Relaxed structures from a DFT study of randomly placed Si vacancies in PtSi (Pnma); 6.0 per 100 lattice sites, or 12% of the Si sites

They can include metastable forms, forms that only their symmetry keeps from distorting, and reference structures, such as a clean host or a free molecule. Many lattices were held, and may come from another functional. Learned potentials proposed many of the starting structures, and made any amorphous part.

A periodic cell (100 Pt and 88 Si atoms), relaxed in PBEsol with the lattice free:
188
Lattice="5.4945 3.4735 -12.022 10.9911 6.9841 6.0235 5.494 -13.9513 -0.0177" pbc="T T T"
Si 7.269 -0.972 -11.611
Pt 10.979 -6.103 -10.858
Pt 10.963 -9.622 -10.85
Pt 8.223 0.778 -10.254
Pt 8.221 4.39 -10.216
Pt 8.273 -6.095 -10.127
Pt 8.282 -2.638 -10.147
Si 9.972 -7.864 -9.484
Si 9.969 -4.362 -9.496
Si 9.965 -0.882 -9.484
Si 9.967 2.63 -9.469
Si 10.001 6.088 -9.479
Si 4.456 2.559 -9.442
Si 11.959 -9.659 -8.503
Si 12.001 -6.144 -8.535
Si 6.434 -2.596 -8.536
Si 11.948 -2.617 -8.525
Si 6.537 0.902 -8.509
Si 11.953 0.873 -8.526
Si 11.902 4.33 -8.497
Pt 13.676 -7.919 -7.887
Pt 13.725 -4.374 -7.881
Pt 8.185 2.67 -7.937
Pt 8.25 -7.973 -7.789
Pt 8.227 -4.352 -7.814
Pt 13.73 -0.874 -7.829
Pt 8.228 -0.845 -7.793
Pt 13.706 2.657 -7.828
Pt 13.727 6.064 -7.819
Pt 10.977 -7.863 -7.193
Pt 10.968 -4.396 -7.162
Pt 16.482 -4.345 -7.182
Pt 10.947 -0.874 -7.167
Pt 5.485 -0.81 -7.236
Pt 16.481 -0.819 -7.181
Pt 10.924 2.539 -7.193
Pt 5.472 2.562 -7.204
Pt 16.514 2.64 -7.193
Pt 10.946 6.118 -7.213
Si 9.191 -6.155 -6.474
Si 14.684 -6.191 -6.525
Si 14.71 -2.628 -6.473
Si 20.206 -2.598 -6.482
Si 14.733 0.928 -6.478
Si 9.154 -9.854 -6.361
Si 9.173 -2.594 -6.43
Si 3.482 0.789 -6.399
Si 9.032 1.075 -6.423
Si 14.729 4.348 -6.416
Si 14.676 7.814 -6.438
Si 12.854 -8.095 -5.574
Si 7.25 -7.966 -5.478
Si 12.739 -4.372 -5.539
Si 18.208 -4.421 -5.466
Si 7.182 -4.332 -5.507
Si 12.721 -0.853 -5.508
Si 18.23 -0.793 -5.5
Si 12.672 2.659 -5.52
Si 12.632 6.024 -5.474
Si 7.107 -0.784 -5.432
Pt 11.047 -9.682 -4.858
Pt 5.496 -6.062 -4.902
Pt 16.427 -6.149 -4.876
Pt 5.514 0.992 -4.852
Pt 10.927 4.292 -4.907
Pt 10.984 -6.186 -4.828
Pt 5.485 -2.616 -4.808
Pt 10.982 -2.617 -4.828
Pt 16.471 -2.639 -4.831
Pt 10.943 0.895 -4.828
Pt 16.492 0.893 -4.819
Pt 16.533 4.391 -4.831
Pt 16.468 7.83 -4.811
Pt 13.72 -6.12 -4.265
Pt 8.228 -6.134 -4.193
Pt 8.239 -2.582 -4.158
Pt 13.733 -2.616 -4.175
Pt 19.206 -2.604 -4.185
Pt 13.71 0.907 -4.19
Pt 8.252 0.97 -4.186
Pt 13.708 4.34 -4.18
Pt 13.68 7.749 -4.188
Pt 8.302 -9.67 -4.149
Pt 2.839 1.045 -4.129
Pt 8.28 4.281 -4.079
Si 4.371 -0.783 -3.684
Si 10.008 -8.007 -3.511
Si 9.996 -4.382 -3.45
Si 15.513 -0.861 -3.489
Si 15.5 2.669 -3.46
Si 10.065 5.994 -3.491
Si 15.629 -4.499 -3.361
Si 9.937 -0.827 -3.44
Si 10.041 2.727 -3.364
Si 15.425 6.053 -3.422
Si 11.943 -9.699 -2.6
Si 6.495 -9.6 -2.563
Si 6.374 -6.007 -2.604
Si 6.341 -2.63 -2.587
Si 6.368 0.988 -2.626
Si 11.994 -6.117 -2.534
Si 17.488 -2.769 -2.474
Si 11.968 -2.605 -2.472
Si 17.461 0.86 -2.522
Si 12.007 0.951 -2.483
Pt 13.826 -7.612 -1.851
Pt 13.69 -4.389 -1.895
Pt 8.183 -4.313 -1.868
Pt 13.659 2.733 -1.851
Pt 8.272 -11.297 -1.801
Pt 8.259 -7.782 -1.837
Pt 2.788 -4.383 -1.831
Pt 19.2 -4.422 -1.83
Pt 8.147 -0.89 -1.841
Pt 2.768 -0.832 -1.815
Pt 13.762 -0.848 -1.836
Pt 8.2 2.571 -1.795
Pt 13.776 5.981 -1.766
Pt 11.304 5.225 -1.64
Pt 11.077 -7.884 -1.166
Pt 5.5 -7.834 -1.187
Pt 10.967 -4.374 -1.174
Pt 16.509 -0.951 -1.191
Pt 5.487 -0.822 -1.179
Pt 10.97 -0.825 -1.181
Pt 16.455 2.599 -1.199
Pt 5.437 -11.295 -1.143
Pt 5.502 -4.35 -1.125
Pt 16.47 -4.442 -1.13
Pt 10.938 2.547 -1.12
Pt 5.528 2.625 -1.078
Si 15.874 -6.784 -0.895
Si 3.768 -2.626 -0.557
Si 9.295 -9.568 -0.535
Si 9.232 -6.016 -0.51
Si 14.765 -2.712 -0.508
Si 9.214 0.84 -0.495
Si 3.776 0.924 -0.493
Si 14.667 1.022 -0.502
Si 3.679 -6.127 -0.445
Si 7.265 -11.3 0.416
Si 7.272 -7.81 0.434
Si 13.044 -7.815 0.37
Si 12.823 -4.403 0.405
Si 7.357 -4.249 0.414
Si 7.338 -0.907 0.424
Si 7.389 2.711 0.449
Si 12.874 2.893 0.388
Si 1.77 -0.876 0.473
Si 12.757 -0.832 0.473
Pt 11.008 -9.569 1.194
Pt 5.505 -6.093 1.178
Pt 10.988 -6.079 1.154
Pt 16.531 -6.008 1.248
Pt 5.473 -2.583 1.182
Pt 10.986 -2.598 1.184
Pt 16.489 -2.585 1.211
Pt 10.963 0.845 1.216
Pt 5.522 0.861 1.201
Pt 10.982 4.329 1.16
Pt 8.245 -9.547 1.796
Pt 8.23 -6.072 1.846
Pt 13.749 -2.611 1.809
Pt 13.73 0.971 1.757
Pt 13.711 -6.063 1.899
Pt 8.215 -2.582 1.892
Pt 8.224 0.895 1.861
Pt 8.232 4.406 1.892
Pt 13.818 4.364 1.926
Si 10.026 6.134 2.425
Si 10.028 -7.819 2.517
Si 9.98 -4.307 2.483
Si 15.503 -4.348 2.528
Si 9.995 -0.887 2.547
Si 15.475 -0.782 2.469
Si 9.975 2.666 2.479
Si 17.505 -6.027 3.439
Si 11.994 4.412 3.377
Si 11.985 -9.583 3.496
Si 11.965 -6.065 3.488
Si 11.992 -2.537 3.462
Si 12.007 0.899 3.475
Pt 13.767 -0.795 4.125
Pt 13.769 -7.826 4.211
Pt 13.718 -4.295 4.195
Pt 10.989 2.674 4.801
Pt 11.012 6.119 4.831
Si 14.59 -2.476 5.603

A periodic cell (100 Pt and 88 Si atoms), relaxed in PBEsol with the lattice free:
188
Lattice="-5.5036 3.4717 12.0123 10.9878 -6.9893 6.0106 10.9763 10.4462 -0.0235" pbc="T T T"
Si 7.267 6.101 0.444
Pt 10.932 7.776 1.113
Pt 5.499 4.333 1.158
Pt 8.278 4.389 1.776
Pt 13.672 7.789 1.815
Pt 8.209 7.861 1.779
Pt 2.779 0.866 1.853
Si 4.517 2.549 2.545
Si 10.114 6.02 2.529
Si 4.491 6.094 2.543
Si 10.071 9.486 2.538
Si 6.423 -2.572 3.42
Si 0.982 0.775 3.466
Si 6.492 0.842 3.456
Si 11.791 4.239 3.517
Si 6.547 4.324 3.473
Si 6.474 7.804 3.49
Pt 8.259 2.654 4.147
Pt 8.244 6.031 4.12
Pt 8.22 9.533 4.138
Pt 8.266 -0.895 4.155
Pt 2.775 -0.838 4.209
Pt 2.731 2.619 4.198
Pt 13.717 2.631 4.238
Pt 13.705 6.082 4.227
Pt 11.014 2.344 4.649
Pt 5.548 -0.881 4.846
Pt 10.949 -0.797 4.842
Pt 0.018 2.587 4.838
Pt 5.481 2.612 4.835
Pt 16.476 2.611 4.819
Pt 5.486 6.052 4.787
Pt 10.983 6.145 4.781
Pt 16.477 6.085 4.842
Pt 10.925 9.528 4.837
Si 9.281 -2.638 5.521
Si 3.778 0.854 5.536
Si 9.238 0.932 5.493
Si 14.66 0.876 5.531
Si 14.687 4.351 5.527
Si 9.246 7.741 5.47
Si 14.724 7.863 5.453
Si 9.245 11.298 5.468
Si 3.73 4.422 5.552
Si 7.396 -4.453 6.419
Si 1.779 -0.902 6.422
Si 12.569 2.541 6.426
Si 7.378 2.645 6.373
Si 18.349 2.683 6.394
Si 7.3 6.008 6.401
Si 1.813 6.171 6.445
Si 7.223 9.533 6.427
Si 12.668 -4.436 6.519
Si 7.274 -0.884 6.492
Si 12.71 -0.901 6.515
Si 1.81 2.599 6.504
Si 12.704 6.071 6.452
Pt 5.515 7.757 7.139
Pt 10.943 -6.155 7.199
Pt 5.497 -2.62 7.201
Pt 11.032 -2.628 7.201
Pt 10.998 0.775 7.227
Pt 0.001 0.868 7.202
Pt 16.465 0.862 7.156
Pt 5.54 0.958 7.197
Pt -0.012 4.33 7.195
Pt 5.54 4.265 7.199
Pt 10.93 4.297 7.21
Pt 16.453 4.318 7.17
Pt 10.99 7.773 7.169
Pt 8.272 -2.66 7.789
Pt 2.761 0.827 7.825
Pt 8.263 0.863 7.757
Pt 8.231 4.33 7.792
Pt 13.681 4.303 7.822
Pt 2.752 4.368 7.816
Pt 8.283 7.84 7.782
Pt 13.706 7.821 7.847
Pt 8.226 11.309 7.785
Pt 13.736 -2.688 7.861
Pt 13.704 0.863 7.852
Pt 19.204 4.328 7.873
Pt 2.74 7.809 7.876
Si 4.489 9.493 8.434
Si 10.004 -4.372 8.503
Si 4.542 -0.8 8.518
Si 4.513 6.026 8.473
Si 15.482 6.081 8.521
Si 9.947 2.531 8.571
Si -1.005 2.604 8.564
Si 15.455 2.568 8.564
Si 9.919 6.03 8.572
Si 9.986 9.543 8.556
Si 6.527 7.783 9.417
Si 6.578 -2.538 9.496
Si 11.89 -2.52 9.493
Si 11.827 0.804 9.506
Si 1.005 0.865 9.508
Si 6.493 0.919 9.452
Si 0.981 4.322 9.482
Si 6.517 4.263 9.495
Si 11.896 4.273 9.522
Si 17.459 4.326 9.49
Si 11.899 7.761 9.52
Si 6.469 11.293 9.483
Pt 2.745 9.6 10.146
Pt 8.265 -4.307 10.188
Pt 2.745 -0.859 10.179
Pt 13.695 -0.828 10.179
Pt 8.239 -0.743 10.182
Pt 8.169 2.513 10.199
Pt 13.645 2.498 10.168
Pt -2.777 2.56 10.204
Pt 2.772 2.645 10.189
Pt 2.747 6.025 10.19
Pt 13.713 6.041 10.162
Pt 8.125 6.079 10.175
Pt 8.166 9.551 10.169
Pt 10.888 2.569 10.815
Pt 16.435 2.591 10.815
Pt 10.88 6.026 10.787
Pt 0.011 6.119 10.812
Pt 5.468 6.107 10.781
Pt 16.479 6.118 10.827
Pt 5.467 9.502 10.774
Pt 10.935 9.553 10.802
Pt 5.486 -0.86 10.867
Pt 10.982 -0.866 10.918
Pt -0.052 2.595 10.873
Pt 5.527 2.578 10.904
Si 9.254 -2.485 11.476
Si 3.762 0.914 11.513
Si 14.666 4.241 11.493
Si 3.729 7.801 11.544
Si 14.687 7.819 11.516
Si 3.726 11.373 11.477
Si -1.784 4.307 11.614
Si 3.839 4.33 11.564
Si 9.157 11.229 11.617
Si 7.387 -0.765 12.415
Si 12.75 2.484 12.428
Si 7.424 6.045 12.44
Si 12.629 6.053 12.45
Si 7.281 -4.349 12.476
Si 1.702 -0.892 12.499
Si 1.751 2.616 12.456
Si 7.408 2.686 12.453
Si 1.795 6.049 12.52
Si 7.214 9.48 12.501
Si -3.785 2.561 12.579
Pt 16.47 4.317 13.143
Pt 5.519 -2.592 13.173
Pt 0.042 0.842 13.178
Pt 5.481 0.88 13.239
Pt 10.903 0.931 13.219
Pt 0.059 4.349 13.175
Pt 10.95 4.307 13.204
Pt 5.539 4.55 13.211
Pt 5.504 7.651 13.205
Pt 10.889 7.82 13.184
Pt 2.769 0.889 13.79
Pt 2.79 4.274 13.818
Pt 13.741 4.322 13.789
Pt 13.718 7.792 13.806
Pt 8.232 -2.625 13.863
Pt 8.162 0.897 13.918
Pt 8.16 4.344 13.941
Pt 8.147 7.816 13.92
Si 9.871 6.058 14.448
Si 9.955 -0.842 14.487
Si 9.863 2.639 14.509
Si 15.493 6.09 14.532
Si 9.885 9.594 14.49
Si 4.49 -0.881 14.573
Si 4.695 2.822 14.568
Si 11.941 0.871 15.438
Si 11.942 4.339 15.429
Si 11.917 7.831 15.425
Si 6.448 -2.637 15.511
Si 6.423 0.894 15.551
Pt 2.671 -0.857 16.128
Pt 13.665 6.085 16.116
Pt 8.24 -0.944 16.219
Pt 8.196 2.554 16.281
Pt 5.447 -0.904 16.838
Pt 16.444 6.065 16.815
Pt 10.971 2.597 16.85
Si 9.195 0.82 17.563

A periodic cell (100 Pt and 88 Si atoms), relaxed in PBEsol with the lattice free:
188
Lattice="-10.9941 -3.4891 -6.0117 -5.4866 6.9537 12.0181 0.0117 13.9322 -6.0183" pbc="T T T"
Pt -8.248 11.379 -10.218
Si -10.162 4.278 -8.607
Si -9.923 7.842 -8.535
Si -9.927 11.256 -8.455
Pt -8.148 9.511 -7.953
Pt -8.216 6.068 -7.845
Pt -10.972 6.111 -7.269
Pt -11.001 2.586 -7.237
Pt -10.97 9.517 -7.198
Pt -5.423 9.503 -7.169
Pt -5.511 13.031 -7.202
Pt -11.016 13.001 -7.134
Si -7.266 7.892 -6.488
Si -12.684 11.234 -6.5
Si -7.297 11.162 -6.519
Si -7.25 4.389 -6.418
Si -9.225 6.13 -5.552
Si -3.692 13.068 -5.628
Si -9.287 -0.798 -5.476
Si -9.433 2.682 -5.45
Si -3.685 9.532 -5.543
Si -9.199 12.954 -5.546
Pt -10.984 7.669 -4.887
Pt -5.476 11.303 -4.859
Pt -11.004 -2.625 -4.775
Pt -11.059 0.906 -4.846
Pt -10.979 4.546 -4.79
Pt -5.462 7.796 -4.803
Pt -10.96 11.249 -4.788
Pt 0.001 11.262 -4.847
Pt -5.481 4.387 -4.746
Pt -2.711 7.771 -4.263
Pt -8.308 0.95 -4.163
Pt -8.203 7.861 -4.201
Pt -13.727 11.25 -4.212
Pt -8.2 11.177 -4.227
Pt -2.736 11.352 -4.244
Pt -13.717 14.79 -4.188
Pt -8.236 14.801 -4.21
Pt -2.728 14.798 -4.204
Pt -8.229 4.355 -4.14
Si -11.975 9.406 -3.573
Si -6.525 -0.904 -3.486
Si -11.989 2.738 -3.536
Si -6.464 9.546 -3.47
Si -0.98 9.451 -3.509
Si -11.939 12.997 -3.464
Si -6.526 13.005 -3.524
Si -11.838 -0.793 -3.396
Si -6.478 2.606 -3.433
Si -6.49 6.128 -3.428
Si -0.93 13.018 -3.425
Si -10.107 7.731 -2.657
Si -10.137 4.404 -2.567
Si -4.509 14.741 -2.557
Si -4.469 0.853 -2.532
Si -4.358 4.434 -2.466
Si -4.442 7.838 -2.521
Si -9.975 11.249 -2.548
Si -4.402 11.206 -2.498
Si -9.956 14.748 -2.498
Pt -2.735 9.447 -1.921
Pt -13.763 13.046 -1.885
Pt -8.223 13.002 -1.879
Pt -2.765 13.016 -1.864
Pt -8.266 -0.929 -1.812
Pt -2.677 2.61 -1.841
Pt -8.305 2.672 -1.827
Pt -8.23 6.096 -1.788
Pt -13.671 6.157 -1.834
Pt -2.71 6.256 -1.779
Pt -13.71 9.542 -1.832
Pt -8.278 9.518 -1.845
Pt -11.084 2.661 -1.163
Pt -11 9.505 -1.21
Pt -5.507 9.555 -1.205
Pt -10.957 12.997 -1.212
Pt -5.5 12.975 -1.205
Pt -10.96 16.526 -1.169
Pt -5.495 16.512 -1.217
Pt -5.459 2.621 -1.15
Pt -10.951 6.118 -1.115
Pt -5.469 6.133 -1.101
Si -12.7 0.841 -0.508
Si -1.695 0.839 -0.514
Si -7.318 0.876 -0.549
Si -7.24 4.341 -0.47
Si -12.812 4.464 -0.455
Si -1.751 4.463 -0.543
Si -12.731 11.302 -0.488
Si -7.361 14.707 -0.464
Si -12.818 7.761 -0.383
Si -7.233 7.864 -0.433
Si -1.86 11.063 -0.434
Si -7.359 11.326 -0.403
Si -12.694 14.726 -0.442
Si -9.267 2.613 0.416
Si -14.776 12.977 0.437
Si -3.664 2.64 0.462
Si -9.231 6.118 0.51
Si -3.552 6.361 0.457
Si -14.746 9.481 0.463
Si -9.242 9.668 0.486
Si -3.707 12.917 0.462
Si -9.252 16.501 0.542
Si -3.738 16.518 0.459
Si -14.644 16.476 0.565
Pt -5.504 0.834 1.129
Pt -5.486 14.759 1.104
Pt -10.985 0.84 1.187
Pt -10.993 4.373 1.216
Pt -5.475 4.367 1.174
Pt -10.974 7.911 1.22
Pt -5.455 7.924 1.23
Pt -11.019 11.252 1.158
Pt -5.475 11.274 1.164
Pt -10.925 14.781 1.157
Pt -2.76 4.416 1.813
Pt -8.232 7.871 1.835
Pt -2.632 7.99 1.816
Pt -2.697 11.235 1.795
Pt -13.759 11.294 1.821
Pt -8.278 11.381 1.808
Pt -13.686 14.619 1.791
Pt -8.193 14.753 1.788
Pt -8.215 18.273 1.828
Pt -8.236 4.345 1.854
Pt -13.71 4.395 1.871
Pt -13.685 7.871 1.907
Si -6.506 16.555 2.432
Si -12.005 2.611 2.531
Si -6.469 2.602 2.505
Si -12.01 6.144 2.536
Si -6.427 6.164 2.517
Si -11.796 12.999 2.543
Si -6.528 12.982 2.52
Si -11.926 9.678 2.643
Si -6.549 9.67 2.59
Si -15.587 4.306 3.397
Si -15.609 7.881 3.364
Si -4.375 7.977 3.446
Si -10.029 14.725 3.418
Si -4.51 14.745 3.419
Si -10.09 18.176 3.411
Si -4.603 18.361 3.411
Si -10.017 4.381 3.509
Si -4.495 4.369 3.485
Si -9.974 7.96 3.536
Si -4.486 11.254 3.458
Pt -8.34 13.056 4.114
Pt -13.714 2.547 4.222
Pt -8.237 2.624 4.175
Pt -2.741 2.574 4.155
Pt -13.755 6.122 4.212
Pt -8.217 6.114 4.168
Pt -2.749 6.075 4.217
Pt -8.34 9.621 4.203
Pt -8.205 16.525 4.17
Pt -13.762 9.638 4.254
Pt -10.994 6.166 4.84
Pt -5.462 6.17 4.807
Pt -5.497 9.566 4.795
Pt -5.5 13.046 4.753
Pt -5.499 16.503 4.765
Pt -11.059 9.629 4.939
Pt -11.026 12.988 4.879
Pt -5.411 20.043 4.898
Si -7.184 18.3 5.448
Si -7.244 7.935 5.521
Si -7.262 14.666 5.488
Si -12.773 4.348 5.565
Si -7.248 4.381 5.576
Si -12.797 7.884 5.609
Si -9.137 9.693 6.437
Si -9.065 12.907 6.362
Si -9.2 6.108 6.519
Si -3.722 6.168 6.524
Pt -10.958 4.363 7.146
Pt -5.437 4.371 7.139
Pt -5.46 14.671 7.117
Pt -5.482 7.748 7.179
Pt -10.98 7.805 7.221
Pt -5.544 11.488 7.219
Pt -8.215 7.888 7.797
Pt -8.2 11.309 7.834
Si -6.422 9.615 8.373
Pt -8.206 6.092 10.163
Pt -5.461 9.57 10.822
